Relaxed point defects in Cd4ZnS5 (R3m)

Each is one defect in a periodic cell, named by the atoms that it adds and removes. Nearby atoms may have rearranged, and its site needn't be the most stable one. Unless it was free, the lattice is the bulk crystal's, which may come from another functional.

K in place of one Cd atom (Cd63KS80Zn16, charge -1), relaxed in r2SCAN:
160
Lattice="-8.156 -14.1267 0 8.156 -14.1267 0 0 -9.4178 16.7909" pbc="T T T"
Cd -2.018 -24.714 0.026
Cd 2.018 -24.714 0.023
Cd -4.053 -21.182 0.034
Cd 4.052 -21.178 0.036
Cd -6.096 -17.651 0.021
Cd 6.094 -17.647 0.028
Cd -4.079 -14.155 0.024
Cd -0.001 -14.162 0.035
Cd 4.078 -14.155 0.027
Cd -2.045 -10.605 0.013
Cd 2.047 -10.604 0.012
Cd -0.002 -7.057 0.012
Cd 0 -28.259 0.053
S 2.333 -17.485 2.348
S 0.005 -21.519 2.357
S -2.302 -17.513 2.36
S 2.059 -24.753 2.55
S -6.138 -17.667 2.548
S -4.094 -14.088 2.548
S -2.038 -10.58 2.545
S 2.024 -10.604 2.544
S 0.013 -7.075 2.543
S 0 -28.258 2.577
S -2.07 -24.763 2.55
S -4.065 -21.205 2.562
S 4.078 -21.176 2.563
S 6.173 -17.668 2.551
S -0.015 -14.134 2.562
S 4.089 -14.097 2.553
K 0.026 -18.841 3.441
Cd -0.005 -25.886 3.458
Cd -2.019 -22.401 3.467
Cd 2.046 -22.383 3.462
Cd -4.078 -18.84 3.462
Cd 4.101 -18.801 3.468
Cd -6.102 -15.312 3.46
Cd -2.075 -15.311 3.464
Cd 2.043 -15.292 3.465
Cd 6.103 -15.317 3.462
Cd -4.067 -11.756 3.487
Cd -0.014 -11.774 3.463
Cd 4.053 -11.774 3.49
Cd 2.045 -8.253 3.461
Cd -2.035 -8.228 3.463
Cd 0.024 -4.728 3.486
S -0.002 -25.897 6.006
S -2.034 -22.358 6.016
S 2.035 -22.353 6.015
S -4.056 -18.844 6.016
S 4.062 -18.838 6.018
S -6.112 -15.308 6.008
S -2.028 -15.313 6.017
S 2.021 -15.312 6.018
S 6.112 -15.31 6.01
S -4.073 -11.769 6.025
S 0.001 -11.776 6.004
S 4.071 -11.775 6.028
S -2.047 -8.241 6.003
S 2.046 -8.242 6.001
S 0.004 -4.721 6.025
S -0.001 -18.835 6.351
Zn 0 -30.607 6.638
Zn -2.034 -27.078 6.64
Zn 2.036 -27.076 6.638
Zn -4.059 -23.532 6.65
Zn -0.001 -23.533 6.644
Zn 6.089 -20.008 6.649
Zn -4.063 -16.487 6.649
Zn 4.058 -16.482 6.648
Zn -0.001 -9.413 6.627
Zn 4.055 -23.53 6.653
Zn -6.089 -20.01 6.653
Zn -2.029 -12.967 6.654
Zn 2.032 -12.968 6.662
Zn -2.011 -19.999 6.766
Zn 2.01 -19.996 6.768
Zn -0.005 -16.506 6.772
S 0 -9.418 8.943
S 0.003 -30.614 8.964
S -2.041 -27.081 8.966
S 2.039 -27.076 8.964
S -4.083 -23.543 8.976
S -0.005 -23.532 8.97
S 4.079 -23.544 8.979
S -6.11 -20.022 8.978
S 6.113 -20.024 8.976
S -4.061 -16.488 8.974
S 4.064 -16.494 8.973
S 2.034 -12.95 8.985
S -2.028 -12.949 8.98
S 2.092 -20.05 9.094
S -2.091 -20.045 9.093
S 0.003 -16.421 9.098
Cd 0 -28.258 9.858
Cd -2.039 -24.721 9.857
Cd 2.028 -24.717 9.858
Cd -0.002 -21.186 9.921
Cd -6.106 -17.659 9.858
Cd -2.031 -17.662 9.924
Cd 2.035 -17.669 9.921
Cd 6.113 -17.662 9.856
Cd -4.075 -14.128 9.858
Cd 4.077 -14.139 9.862
Cd -2.032 -10.589 9.855
Cd 2.03 -10.59 9.858
Cd 0.001 -7.071 9.855
Cd -4.128 -21.225 9.977
Cd 4.133 -21.226 9.979
Cd 0.001 -14.066 9.983
S -0.002 -28.255 12.387
S -2.043 -24.713 12.386
S 2.036 -24.71 12.388
S -6.106 -17.666 12.389
S 6.111 -17.667 12.387
S -4.071 -14.129 12.388
S 4.067 -14.137 12.392
S -2.005 -10.576 12.385
S 2.003 -10.58 12.388
S 0.001 -7.103 12.386
S -4.092 -21.201 12.495
S -0.001 -21.198 12.462
S 4.093 -21.202 12.497
S -2.043 -17.657 12.463
S 2.045 -17.661 12.461
S -0.001 -14.114 12.5
Cd 4.103 -25.878 13.248
Cd 0.002 -32.994 13.252
Cd -2.044 -29.435 13.299
Cd 2.041 -29.433 13.297
Cd -4.106 -25.887 13.25
Cd -0.003 -25.894 13.295
Cd -6.139 -22.382 13.392
Cd -2.036 -22.382 13.378
Cd 2.033 -22.379 13.38
Cd 6.14 -22.379 13.396
Cd -4.087 -18.827 13.379
Cd 0 -18.838 13.372
Cd 4.09 -18.827 13.376
Cd -2.057 -15.3 13.378
Cd 2.05 -15.307 13.379
Cd -0.004 -11.749 13.395
S -0.001 -33.028 15.773
S -2.043 -29.437 15.825
S 2.04 -29.438 15.824
S -4.129 -25.873 15.772
S -0.002 -25.902 15.821
S 4.133 -25.871 15.769
S -6.122 -22.375 15.91
S -2.035 -22.384 15.904
S 2.034 -22.386 15.907
S 6.121 -22.375 15.913
S -4.085 -18.83 15.907
S 0.001 -18.841 15.901
S 4.086 -18.834 15.903
S -2.052 -15.304 15.905
S 2.052 -15.309 15.906
S 0.001 -11.773 15.911
Cd -0.004 -30.663 16.69
Cd -2.085 -27.054 16.689
Cd 2.084 -27.053 16.681

K in place of one Cd atom (Cd63KS80Zn16, atomic moments summing to 0.7 μB), relaxed in r2SCAN:
160
Lattice="-8.156 -14.1267 0 8.156 -14.1267 0 0 -9.4178 16.7909" pbc="T T T"
Cd -2.013 -24.712 0.01
Cd -4.059 -21.172 0.021
Cd 4.072 -21.179 0.023
Cd -6.098 -17.646 0.017
Cd -8.135 -14.126 0.019
Cd -4.063 -14.138 0.017
Cd 0.015 -14.136 0.02
Cd 4.103 -14.117 0.004
Cd -6.106 -10.603 0.008
Cd -2.026 -10.595 0.005
Cd 2.056 -10.585 0.006
Cd 0.008 -7.051 0.007
Cd -2.025 -3.512 0.008
S 2.532 -17.348 2.306
S -0.017 -21.642 2.351
S 0.028 -28.25 2.546
S -2.027 -24.753 2.54
S 2.084 -24.798 2.535
S -6.099 -17.649 2.539
S -2.121 -17.601 2.458
S 6.24 -17.641 2.535
S -4.068 -14.125 2.54
S 4.14 -14.067 2.537
S -2.031 -10.584 2.539
S 2.046 -10.587 2.543
S -0.006 -7.067 2.541
S -4.085 -21.169 2.552
S 4.048 -21.169 2.564
S -0.004 -14.121 2.554
K 0.33 -18.929 3.345
Cd 0.018 -25.899 3.47
Cd 2.058 -22.453 3.482
Cd -2.094 -22.385 3.498
Cd -4.039 -18.796 3.468
Cd 4.2 -18.805 3.479
Cd -6.092 -15.305 3.467
Cd -2.044 -15.337 3.468
Cd 6.147 -15.298 3.468
Cd 2.066 -15.204 3.497
Cd -4.029 -11.797 3.488
Cd 0.007 -11.762 3.467
Cd 4.079 -11.734 3.499
Cd -2.054 -8.231 3.465
Cd 2.034 -8.227 3.467
Cd 0.072 -4.727 3.492
S 0.006 -25.899 6.008
S -2.045 -22.358 6.029
S 2.03 -22.361 6.018
S -4.071 -18.836 6.015
S 4.061 -18.837 6.014
S -6.108 -15.307 6.007
S -2.029 -15.307 6.014
S 2.03 -15.309 6.026
S 6.122 -15.306 6.009
S -4.069 -11.774 6.021
S 0.006 -11.776 6.008
S 4.079 -11.771 6.03
S -2.048 -8.24 6.006
S 2.044 -8.237 6.007
S 0.003 -4.715 6.026
S -0.015 -18.837 6.251
Zn 0.008 -30.606 6.649
Zn 2.047 -27.082 6.649
Zn -4.061 -16.486 6.649
Zn 0.002 -9.415 6.636
Zn -2.03 -27.079 6.655
Zn -4.076 -23.535 6.671
Zn -0.007 -23.54 6.651
Zn 4.066 -23.54 6.657
Zn -6.097 -20.005 6.66
Zn -2.023 -19.985 6.723
Zn 1.987 -19.994 6.737
Zn 6.1 -20.011 6.657
Zn -0.02 -16.523 6.726
Zn 4.072 -16.482 6.652
Zn -2.025 -12.966 6.657
Zn 2.037 -12.959 6.669
S 0.006 -30.608 8.972
S -2.033 -27.078 8.975
S 2.045 -27.075 8.97
S -4.077 -23.54 8.989
S -0.004 -23.528 8.97
S 4.073 -23.543 8.977
S -6.109 -20.011 8.982
S 6.112 -20.014 8.978
S -4.056 -16.489 8.97
S 4.067 -16.492 8.972
S -2.031 -12.955 8.978
S 2.041 -12.954 8.988
S 0.006 -9.417 8.952
S -2.075 -20.031 9.05
S 2.07 -20.037 9.055
S 0.004 -16.448 9.05
Cd -2.033 -10.59 9.849
Cd 0.008 -28.253 9.875
Cd -2.031 -24.718 9.874
Cd 2.025 -24.714 9.868
Cd -4.107 -21.205 9.943
Cd -0.007 -21.176 9.901
Cd 4.109 -21.21 9.938
Cd -2.024 -17.666 9.903
Cd 2.031 -17.668 9.904
Cd 6.113 -17.652 9.868
Cd -6.101 -17.649 9.868
Cd -4.072 -14.137 9.867
Cd 0.003 -14.098 9.936
Cd 4.083 -14.139 9.872
Cd 2.035 -10.595 9.872
Cd 0.002 -7.066 9.858
S 0.005 -28.249 12.406
S -2.038 -24.708 12.404
S 2.038 -24.707 12.398
S 0.004 -21.188 12.438
S -6.096 -17.656 12.402
S -2.031 -17.655 12.44
S 2.047 -17.656 12.44
S 6.116 -17.656 12.4
S -4.064 -14.132 12.399
S 4.072 -14.13 12.403
S -1.997 -10.571 12.38
S 2.032 -10.586 12.401
S 0.013 -7.09 12.389
S -4.076 -21.191 12.469
S 4.091 -21.19 12.462
S 0.005 -14.12 12.462
Cd 4.111 -25.877 13.24
Cd 0.01 -32.981 13.259
Cd -2.042 -29.424 13.317
Cd 2.048 -29.427 13.318
Cd -4.083 -25.891 13.296
Cd -0.001 -25.887 13.317
Cd -6.118 -22.376 13.361
Cd -2.027 -22.367 13.363
Cd 2.04 -22.364 13.358
Cd 6.136 -22.365 13.357
Cd -4.069 -18.827 13.36
Cd 0.007 -18.833 13.353
Cd 4.088 -18.825 13.359
Cd -2.038 -15.303 13.36
Cd 2.047 -15.304 13.361
Cd 0.009 -11.759 13.357
S 0.022 -33.033 15.784
S -2.039 -29.415 15.849
S -4.105 -25.876 15.818
S -0.009 -25.893 15.848
S 4.168 -25.843 15.765
S 2.04 -29.422 15.859
S -6.101 -22.376 15.884
S -2.026 -22.372 15.893
S 2.052 -22.365 15.892
S 6.148 -22.361 15.883
S -4.069 -18.827 15.894
S 0.012 -18.829 15.885
S 4.1 -18.824 15.891
S -2.041 -15.295 15.894
S 2.051 -15.296 15.891
S 0.021 -11.761 15.882
Cd 2.104 -27.012 16.643
Cd -0.013 -30.668 16.674
Cd -2.082 -27.045 16.773

Bi in place of one S atom (BiCd28S34Zn7, charge +1), relaxed in r2SCAN:
70
Lattice="-8.156 -7.0633 0 2.039 -10.595 0 0 -2.3544 16.7909" pbc="T T T"
Cd -4.055 -7.021 0.001
Cd -6.113 -17.584 0.16
S -3.982 -13.984 2.467
S -6.128 -10.489 2.522
S -1.99 -10.474 2.488
S -4.071 -6.997 2.536
S -0.078 -6.929 2.487
S -2.087 -3.386 2.501
S -6.11 -17.404 2.717
Cd -6.097 -14.898 3.397
Cd -4.035 -11.628 3.353
Cd -4.062 -4.656 3.449
Cd -0.053 -4.57 3.354
Cd 0.011 -11.651 3.463
Cd -2.043 -8.17 3.484
Cd -6.121 -8.136 3.451
S -3.965 -11.702 5.91
S -0.053 -4.591 5.913
S -0.085 -11.841 6.008
S -6.099 -8.334 6.001
S -2.119 -8.251 6.026
S -3.978 -4.789 5.995
Bi -6.136 -15.447 6.258
Zn -6.091 -12.453 6.371
Zn -2.028 -13.066 6.648
Zn -4.086 -9.435 6.636
Zn -0.036 -2.311 6.625
Zn -1.982 -5.913 6.659
Zn -0.322 -9.614 6.814
Zn -5.823 -6.093 6.769
S -6.111 -13.664 8.345
S -0.057 -2.44 8.949
S -2.085 -13.079 8.961
S -4.044 -9.573 8.979
S -1.974 -5.947 8.975
S -3.95 -16.752 9.087
S -0.152 -9.632 9.128
Cd -4.07 -14.349 9.797
Cd 0.003 -7.221 9.825
Cd -6.147 -17.724 9.895
Cd -2.079 -3.617 9.916
Cd -3.898 -7.228 9.981
Cd -2.138 -10.834 10.075
Cd -6.148 -10.233 10.056
S -4.126 -14.118 12.312
S 0.036 -7.042 12.348
S -6.091 -17.686 12.429
S -2.057 -3.532 12.423
S -6.136 -10.626 12.484
S -4.059 -7.1 12.482
S -2.039 -10.621 12.554
Cd -6.117 -15.319 13.317
Cd -2.093 -15.293 13.275
Cd -4.083 -11.827 13.379
Cd 0.046 -11.792 13.388
Cd -6.112 -8.251 13.428
Cd -1.975 -8.223 13.353
Cd -0.056 -4.73 13.383
S -6.123 -15.247 15.841
S -2.044 -15.227 15.801
S -4.097 -11.732 15.889
S 0.04 -11.733 15.909
S -6.127 -8.207 15.94
S -2.04 -8.165 15.872
S -0.01 -4.606 15.91
Cd -4.061 -16.409 16.728
Cd -0.009 -9.362 16.748
Cd -6.145 -12.906 16.779
Cd -2.031 -12.891 16.75
Cd -2.063 -5.805 16.763

Bi in place of one S atom (BiCd28S34Zn7, charge +3), loosely relaxed in r2SCAN:
70
Lattice="-8.156 -7.0633 0 2.039 -10.595 0 0 -2.3544 16.7909" pbc="T T T"
Cd -2.043 -10.544 0.038
Cd -4.064 -7.066 0.006
Cd -2.084 -3.479 0.072
Cd -6.204 -14.906 2.362
S -0.241 -6.873 2.369
S -3.946 -14.022 2.462
S -6.128 -10.591 2.514
S -4.034 -7.041 2.532
S -2.013 -10.559 2.581
S -2.051 -3.421 2.604
S -5.984 -17.386 2.941
Cd -4.079 -11.702 3.427
Cd 0.017 -11.695 3.433
Cd -4.041 -4.721 3.422
Cd -5.961 -8.296 3.457
Cd -2.032 -8.244 3.487
Cd -0.012 -4.608 3.455
Bi -6.195 -16.276 5.365
S -4.131 -11.903 5.982
S 0.522 -11.35 5.979
S -5.948 -8.562 5.991
S -2.195 -8.252 6.019
S -4.069 -4.864 5.959
S -0.115 -4.643 5.991
Zn -5.86 -6.306 6.619
Zn -4.023 -9.585 6.791
Zn -2.049 -5.906 6.759
Zn 0.15 -2.359 6.76
Zn -2.608 -13.437 6.861
Zn -6.246 -12.321 6.857
Zn -0.612 -9.536 6.972
S -4.115 -16.501 8.874
S -6.118 -13.027 8.981
S -1.987 -12.946 8.956
S -2.086 -5.925 9.027
S 0.045 -2.417 9.038
S -4.069 -9.517 9.075
S 0.026 -9.408 9.095
Cd -6.065 -17.727 9.946
Cd -4.022 -14.176 9.914
Cd -4.157 -7.114 9.886
Cd -2.015 -3.574 9.929
Cd -2.022 -10.625 10.041
Cd -0.043 -7.032 9.979
Cd -6.11 -10.682 10.054
S -4.085 -14.119 12.411
S -4.111 -7.023 12.392
S -2.012 -3.496 12.443
S -6.112 -17.657 12.461
S -2.039 -10.597 12.529
S 0.009 -7.052 12.479
S -6.137 -10.596 12.552
Cd -6.103 -15.306 13.35
Cd -2.02 -15.272 13.296
Cd -2.081 -8.197 13.285
Cd -4.084 -11.796 13.386
Cd 0.012 -11.762 13.396
Cd -6.092 -8.21 13.374
Cd -0.034 -4.726 13.417
S -1.959 -15.185 15.828
S -2.172 -8.103 15.811
S -6.11 -15.284 15.895
S -4.069 -11.751 15.914
S -6.078 -8.159 15.938
S -0.009 -11.683 15.967
S -0.014 -4.696 15.979
Cd -8.132 -9.37 16.51
Cd -0.133 -9.246 16.576
Cd -3.968 -16.35 16.664
Cd -6.09 -12.933 16.77

Bi in place of one S atom (BiCd28S34Zn7, charge +2, atomic moments summing to 0.7 μB), relaxed in r2SCAN:
70
Lattice="-8.156 -7.0633 0 2.039 -10.595 0 0 -2.3544 16.7909" pbc="T T T"
Cd -4.073 -14.109 0.044
Cd -6.123 -10.615 0.005
Cd -2.044 -3.55 -0.001
S -6.16 -17.781 2.528
S -6.152 -10.599 2.539
S -2.091 -10.612 2.522
S -4.138 -7.075 2.518
S -0.109 -7.024 2.544
S -2.083 -3.577 2.528
S -4.111 -14.14 2.621
Cd -6.221 -15.376 2.956
Cd -0.095 -11.83 3.399
Cd -2.125 -8.276 3.407
Cd -4.131 -11.753 3.456
Cd -6.117 -8.265 3.482
Cd -4.089 -4.761 3.455
Cd -0.022 -4.669 3.467
S -0.138 -11.888 5.958
S -4.06 -11.755 6.009
S -6.131 -8.355 6.03
S -2.208 -8.229 5.966
S -4.033 -4.765 6.003
S -0.073 -4.587 6.012
Bi -6.038 -15.231 6.304
Zn -0.678 -9.779 6.624
Zn -2.116 -13.055 6.666
Zn -4.141 -9.472 6.668
Zn -2.019 -5.84 6.697
Zn -0.065 -2.314 6.703
Zn -6.186 -12.503 6.779
Zn -5.815 -6.147 6.764
S 0.637 -9.053 8.356
S -1.955 -12.959 8.977
S -4.016 -9.361 8.994
S -1.954 -5.895 8.994
S -0.029 -2.299 9.005
S -3.877 -16.496 9.066
S -5.968 -12.753 9.068
Cd 0.145 -6.945 9.846
Cd -5.981 -17.622 9.873
Cd -4.004 -14.131 9.938
Cd -6.118 -10.407 10.004
Cd -1.989 -3.563 9.969
Cd -2.386 -10.824 10.106
Cd -3.909 -7.061 10.053
S 0.045 -7.111 12.349
S -6.117 -17.622 12.377
S -4.047 -14.096 12.451
S -6.095 -10.557 12.498
S -1.986 -10.591 12.503
S -4.06 -7.058 12.531
S -2.013 -3.553 12.467
Cd 0.036 -4.769 13.321
Cd -6.077 -15.294 13.369
Cd -2.028 -15.284 13.404
Cd -4.066 -11.76 13.415
Cd 0.077 -11.8 13.367
Cd -6.144 -8.199 13.397
Cd -1.987 -8.206 13.368
S -0.005 -4.765 15.849
S -6.117 -15.32 15.895
S -2.044 -15.301 15.924
S -4.089 -11.774 15.919
S 0.018 -11.768 15.894
S -6.156 -8.217 15.921
S -2.059 -8.249 15.88
Cd -0.006 -2.429 16.747
Cd -2.03 -12.937 16.775
Cd -4.109 -9.411 16.771
Cd -0.025 -9.406 16.768

Bi in place of one S atom (BiCd28S34Zn7, charge -1), loosely relaxed in r2SCAN:
70
Lattice="-8.156 -7.0633 0 2.039 -10.595 0 0 -2.3544 16.7909" pbc="T T T"
Cd -6.126 -10.6 0.04
Cd -2.024 -10.565 0.031
Cd -4.096 -7.05 0.027
Cd -2.045 -3.519 0.031
S -6.119 -17.706 2.431
S -4.026 -14.073 2.434
S -0.056 -7.014 2.426
S -4.089 -7.056 2.55
S -2.042 -3.519 2.548
S -6.113 -10.584 2.558
S -2.036 -10.568 2.551
Cd -6.12 -15.287 3.282
Cd -4.076 -11.777 3.486
Cd 0.016 -11.743 3.47
Cd -6.141 -8.211 3.487
Cd -2.017 -8.211 3.483
Cd -4.103 -4.693 3.467
Cd 0.004 -4.718 3.475
Bi -6.123 -15.297 5.993
S -0.076 -11.839 6.007
S -4.006 -11.708 6.021
S -6.094 -8.326 6.02
S -2.115 -8.208 6.016
S -4 -4.75 6.003
S -0.012 -4.612 6.01
Zn -3.936 -16.594 6.683
Zn -2.044 -13.016 6.659
Zn -6.086 -12.766 6.682
Zn -0.154 -9.514 6.684
Zn -4.061 -9.417 6.667
Zn -1.987 -5.865 6.65
Zn -0.037 -2.32 6.656
S -4.001 -16.538 9.047
S -2.057 -12.987 8.99
S -6.109 -12.858 9.05
S -4.077 -9.421 9.01
S -2.003 -5.89 8.981
S -0.004 -2.328 8.988
S -0.09 -9.48 9.05
Cd 0.042 -7.095 9.823
Cd -6.122 -17.625 9.853
Cd -4.111 -14.161 9.851
Cd -4.002 -7.088 9.935
Cd -2.03 -3.536 9.855
Cd -2.101 -10.66 9.95
Cd -6.128 -10.532 9.953
S -6.117 -17.654 12.406
S -4.082 -14.123 12.406
S -0.002 -7.085 12.379
S -2.023 -3.529 12.392
S -6.123 -10.579 12.479
S -2.069 -10.621 12.477
S -4.063 -7.057 12.459
Cd -6.118 -15.302 13.316
Cd -2.029 -15.279 13.31
Cd 0.01 -11.779 13.318
Cd -2.025 -8.25 13.332
Cd -6.119 -8.217 13.349
Cd -0.009 -4.748 13.311
Cd -4.107 -11.799 13.385
S -6.116 -15.283 15.841
S -1.998 -15.251 15.837
S 0.001 -11.758 15.844
S -0.001 -4.748 15.837
S -4.088 -11.767 15.911
S -6.12 -8.216 15.87
S -2.083 -8.212 15.853
Cd -4.041 -16.431 16.727
Cd -0.026 -9.386 16.72
Cd -0.002 -2.386 16.722

Bi in place of one S atom (BiCd64S79Zn16, atomic moments summing to 0.7 μB), relaxed in r2SCAN:
160
Lattice="-8.156 -14.1267 0 8.156 -14.1267 0 0 -9.4178 16.7909" pbc="T T T"
Cd 0 -28.252 0.015
Cd 4.077 -21.189 0.006
Cd -4.075 -14.119 0.004
Cd 0.002 -14.12 0.007
Cd 4.078 -14.114 0.004
Cd -6.11 -10.595 0.003
Cd -2.037 -10.591 0.004
Cd 2.037 -10.59 0.004
Cd 6.112 -10.592 0.002
Cd -0.001 -7.065 0.003
Cd 4.076 -7.06 0.006
Cd -2.036 -3.536 0.002
Cd 2.035 -3.536 0.003
S 0.001 -28.254 2.543
S -2.038 -24.723 2.53
S 2.037 -24.73 2.531
S -0.002 -21.266 2.488
S -4.081 -21.185 2.539
S 4.076 -21.194 2.54
S -6.12 -17.653 2.531
S 6.121 -17.657 2.53
S -2.1 -17.616 2.492
S 2.111 -17.617 2.488
S -4.077 -14.124 2.531
S 0.007 -14.122 2.54
S 4.087 -14.123 2.533
S -2.037 -10.596 2.537
S 2.042 -10.59 2.537
S -0.003 -7.063 2.537
Cd 0.006 -18.833 3.039
Cd -0.003 -25.899 3.46
Cd -2.065 -22.376 3.481
Cd 2.056 -22.382 3.481
Cd 4.101 -18.85 3.48
Cd -4.096 -18.84 3.482
Cd -6.114 -15.3 3.459
Cd -2.033 -15.272 3.484
Cd 2.044 -15.275 3.485
Cd 6.119 -15.305 3.46
Cd -4.078 -11.77 3.46
Cd 0.003 -11.763 3.469
Cd 4.08 -11.77 3.46
Cd -2.037 -8.242 3.468
Cd 2.034 -8.237 3.468
Cd 0.001 -4.706 3.459
S 0.001 -25.916 6.001
S -2.102 -22.473 6.01
S 2.098 -22.477 6.009
S -4.193 -18.834 6.01
Bi -0.002 -18.834 5.984
S 4.196 -18.841 6.007
S -6.13 -15.298 5.999
S 6.132 -15.297 6.001
S -2.096 -15.202 6.011
S 2.105 -15.203 6.013
S -4.081 -11.776 6.001
S 0.001 -11.757 6.01
S 4.081 -11.778 6.001
S -2.026 -8.248 6.009
S 2.025 -8.247 6.008
S 0.004 -4.707 6.001
Zn -2.252 -20.14 6.631
Zn 2.252 -20.145 6.623
Zn 0.007 -16.235 6.631
Zn 0.004 -30.609 6.655
Zn -2.037 -27.079 6.658
Zn 2.039 -27.078 6.655
Zn -4.12 -23.587 6.664
Zn -0.006 -23.574 6.662
Zn 4.116 -23.589 6.665
Zn -6.166 -20.019 6.664
Zn 6.173 -20.024 6.665
Zn -4.097 -16.464 6.661
Zn 4.108 -16.475 6.661
Zn -2.053 -12.897 6.665
Zn 2.059 -12.898 6.667
Zn 0.001 -9.418 6.66
S 0.006 -30.611 8.977
S -2.042 -27.083 8.978
S 2.039 -27.075 8.977
S -4.095 -23.552 8.987
S -0.008 -23.548 8.977
S 4.085 -23.548 8.988
S -6.123 -20.019 8.988
S -2.08 -20.037 8.981
S 2.071 -20.039 8.975
S 6.128 -20.026 8.989
S -4.071 -16.477 8.978
S 4.081 -16.49 8.977
S 0.003 -16.44 8.981
S -2.034 -12.933 8.989
S 2.037 -12.944 8.99
S 0.001 -9.419 8.981
Cd 0.001 -28.255 9.883
Cd -2.051 -24.725 9.879
Cd 2.037 -24.716 9.877
Cd -4.102 -21.207 9.922
Cd -0.004 -21.181 9.857
Cd 4.097 -21.2 9.919
Cd -6.108 -17.66 9.879
Cd -2.026 -17.667 9.855
Cd 2.029 -17.669 9.856
Cd 6.124 -17.667 9.878
Cd -4.072 -14.119 9.878
Cd -0.003 -14.104 9.922
Cd 4.072 -14.135 9.879
Cd -2.034 -10.585 9.902
Cd 2.028 -10.597 9.903
Cd 0.005 -7.071 9.901
S 0 -28.252 12.418
S -2.041 -24.719 12.413
S 2.037 -24.717 12.413
S -4.083 -21.195 12.448
S -0.001 -21.187 12.399
S 4.082 -21.191 12.445
S -6.111 -17.656 12.413
S -2.035 -17.661 12.399
S 2.036 -17.663 12.398
S 6.116 -17.659 12.412
S -4.075 -14.126 12.413
S -0.002 -14.123 12.447
S 4.075 -14.131 12.414
S -2.03 -10.588 12.427
S 2.029 -10.592 12.429
S 0.002 -7.072 12.427
Cd 0.003 -32.963 13.315
Cd -2.041 -29.431 13.331
Cd 2.042 -29.428 13.332
Cd -4.083 -25.899 13.317
Cd -0.001 -25.893 13.331
Cd 4.08 -25.893 13.315
Cd -2.031 -22.365 13.338
Cd 2.03 -22.362 13.337
Cd -4.071 -18.829 13.337
Cd -0.001 -18.835 13.331
Cd 4.072 -18.827 13.337
Cd -2.043 -15.313 13.337
Cd 2.04 -15.314 13.336
Cd -6.121 -22.37 13.359
Cd 6.12 -22.365 13.355
Cd -0.003 -11.769 13.359
S 0.002 -32.99 15.847
S -4.104 -25.884 15.848
S 4.107 -25.879 15.847
S -2.041 -29.427 15.869
S 2.04 -29.427 15.87
S 0.001 -25.894 15.869
S -6.119 -22.369 15.887
S -2.034 -22.365 15.873
S 2.037 -22.364 15.872
S 6.123 -22.366 15.883
S -4.075 -18.832 15.872
S 0 -18.836 15.866
S 4.076 -18.831 15.873
S -2.041 -15.309 15.872
S 2.039 -15.308 15.871
S 0 -11.77 15.887
Cd 0 -30.64 16.735
Cd -2.069 -27.053 16.739
Cd 2.072 -27.05 16.736

Ag in place of one Cd atom (AgCd27S35Zn7, charge +3), relaxed in r2SCAN:
70
Lattice="-8.156 -7.0633 0 2.039 -10.595 0 0 -2.3544 16.7909" pbc="T T T"
Cd -2.072 -3.484 0.004
S -3.921 -14.056 2.484
S -2.034 -10.554 2.516
S -6.152 -10.45 2.527
S -4.126 -6.981 2.519
S -0.186 -6.963 2.457
S -1.971 -3.367 2.532
Ag -6.146 -14.81 2.793
Cd -4.137 -11.7 3.416
Cd -2.134 -8.218 3.476
Cd -3.956 -4.649 3.477
Cd 0.014 -4.631 3.453
Cd -0.109 -11.697 3.612
Cd -6.014 -8.173 3.617
S -6.107 -17.042 3.814
S -6.117 -16.233 5.696
S -4.014 -11.798 5.964
S -2.001 -8.307 5.996
S -4.078 -4.858 5.995
S -0.028 -4.693 5.986
S -0.117 -11.995 6.094
S -6.039 -8.481 6.1
Zn -2.106 -13.164 6.733
Zn -0.177 -9.705 6.683
Zn -3.956 -9.504 6.7
Zn -5.94 -6.204 6.682
Zn -2.033 -5.971 6.691
Zn -0.048 -2.413 6.739
Zn -6.097 -12.31 6.794
S -4.105 -16.509 8.946
S -6.114 -12.976 8.95
S 0.034 -9.452 8.947
S -2.055 -12.995 9.021
S -4.054 -9.459 9.006
S -2.042 -5.909 8.98
S 0.018 -2.405 9.035
Cd -0.014 -7.098 9.842
Cd -6.11 -17.706 9.903
Cd -4.082 -14.17 9.887
Cd -2.007 -10.623 9.885
Cd -4.089 -7.086 9.856
Cd -2.041 -3.567 9.904
Cd -6.083 -10.629 9.954
S -6.118 -17.652 12.431
S -4.097 -14.123 12.408
S -2.072 -10.567 12.403
S 0.01 -7.102 12.369
S -4.055 -7.024 12.373
S -2.028 -3.513 12.431
S -6.128 -10.585 12.467
Cd -6.117 -15.297 13.343
Cd -2.044 -15.279 13.294
Cd -4.08 -11.779 13.326
Cd -0.044 -11.734 13.273
Cd -6.07 -8.195 13.273
Cd -2.046 -8.215 13.309
Cd -0.012 -4.771 13.275
S -2.024 -15.251 15.824
S -0.062 -11.68 15.84
S -6.045 -8.158 15.837
S -2.084 -8.165 15.837
S -0.004 -4.731 15.839
S -6.118 -15.25 15.875
S -4.063 -11.742 15.859
Cd 0.005 -2.3 16.105
Cd -4.059 -16.397 16.746
Cd -0.041 -9.308 16.721
Cd -6.087 -12.898 16.782
Cd -2.049 -12.938 16.774
Cd -4.054 -9.416 16.781
